Relaxed crystal structures

HfTiSn (P63/mmc), relaxed in r2SCAN:
{"group": "P6_3/mmc", "cell": {"a": 4.827, "c": 5.831}, "sites": [["Hf", "2a", 0, 0, 0], ["Ti", "2d", "1/3", "2/3", 0.75], ["Sn", "2c", "1/3", "2/3", 0.25]]}

ScNbSn (P63/mmc), relaxed in r2SCAN:
{"group": "P6_3/mmc", "cell": {"a": 4.921, "c": 5.844}, "sites": [["Sc", "2a", 0, 0, 0], ["Nb", "2d", "1/3", "2/3", 0.75], ["Sn", "2c", "1/3", "2/3", 0.25]]}

ScNbSn (P63/mmc), relaxed in r2SCAN:
{"group": "P6_3/mmc", "cell": {"a": 4.917, "c": 5.755}, "sites": [["Nb", "2a", 0, 0, 0], ["Sc", "2d", "1/3", "2/3", 0.75], ["Sn", "2c", "1/3", "2/3", 0.25]]}

HfTiSn (P63/mmc), relaxed in r2SCAN:
{"group": "P6_3/mmc", "cell": {"a": 4.912, "c": 5.774}, "sites": [["Ti", "2a", 0, 0, 0], ["Hf", "2d", "1/3", "2/3", 0.75], ["Sn", "2c", "1/3", "2/3", 0.25]]}

HfTi3Sn2 (P-6m2), relaxed in r2SCAN:
{"group": "P-6m2", "cell": {"a": 4.793, "c": 11.461}, "sites": [["Hf", "2g", 0, 0, 0.1292], ["Ti", "2g", 0, 0, 0.3785], ["Sn", "1c", "1/3", "2/3", 0], ["Ti", "1e", "2/3", "1/3", 0], ["Sn", "1d", "1/3", "2/3", 0.5], ["Ti", "1f", "2/3", "1/3", 0.5], ["Ti", "2h", "1/3", "2/3", 0.2532], ["Sn", "2i", "2/3", "1/3", 0.2539]]}

Ti8Nb2Al2Sn3 (P-6m2), relaxed in r2SCAN:
{"group": "P-6m2", "cell": {"a": 4.688, "c": 13.926}, "sites": [["Ti", "2g", 0, 0, 0.1012], ["Nb", "2g", 0, 0, 0.304], ["Ti", "1b", 0, 0, 0.5], ["Sn", "1c", "1/3", "2/3", 0], ["Ti", "1e", "2/3", "1/3", 0], ["Ti", "2h", "1/3", "2/3", 0.2152], ["Sn", "2i", "2/3", "1/3", 0.1988], ["Al", "2h", "1/3", "2/3", 0.4072], ["Ti", "2i", "2/3", "1/3", 0.3963]]}

ZrTiSn (P63/mmc), relaxed in r2SCAN:
{"group": "P6_3/mmc", "cell": {"a": 4.856, "c": 5.879}, "sites": [["Zr", "2a", 0, 0, 0], ["Ti", "2d", "1/3", "2/3", 0.75], ["Sn", "2c", "1/3", "2/3", 0.25]]}
